Relaxed crystal structures

Na2ZnS2 (I-42d), relaxed in r2SCAN+rVV10:
{"group": "I-42d", "cell": {"a": 6.067, "c": 10.798}, "sites": [["Zn", "4a", 0, 0, 0], ["S", "8d", 0.197, 0.25, 0.125], ["Na", "8d", 0.6472, 0.25, 0.125]]}

Cu2BeS2 (I-42d), relaxed in r2SCAN+rVV10:
{"group": "I-42d", "cell": {"a": 5.299, "c": 11.149}, "sites": [["Be", "4a", 0, 0, 0], ["S", "8d", 0.1777, 0.25, 0.125], ["Cu", "8c", 0, 0, 0.3924]]}

Cu2ZnS2 (I-42d), relaxed in r2SCAN+rVV10:
{"group": "I-42d", "cell": {"a": 5.459, "c": 12.41}, "sites": [["Zn", "4a", 0, 0, 0], ["S", "8d", 0.2026, 0.25, 0.125], ["Cu", "8c", 0, 0, 0.4015]]}

Cu2MgS2 (P-3m1), relaxed in r2SCAN+rVV10:
{"group": "P-3m1", "cell": {"a": 3.755, "c": 6.257}, "sites": [["Mg", "1a", 0, 0, 0], ["Cu", "2d", "1/3", "2/3", 0.6084], ["S", "2d", "1/3", "2/3", 0.2328]]}

Na2NiS2 (Cmc21), relaxed in r2SCAN+rVV10:
{"group": "Cmc2_1", "cell": {"a": 3.341, "b": 10.274, "c": 10.659}, "sites": [["Ni", "4a", 0, 0.1322, 0], ["S", "4a", 0, 0.7135, 0.1125], ["S", "4a", 0, 0.5496, 0.8888], ["Na", "4a", 0, 0.4302, 0.1288], ["Na", "4a", 0, 0.8273, 0.8373]]}
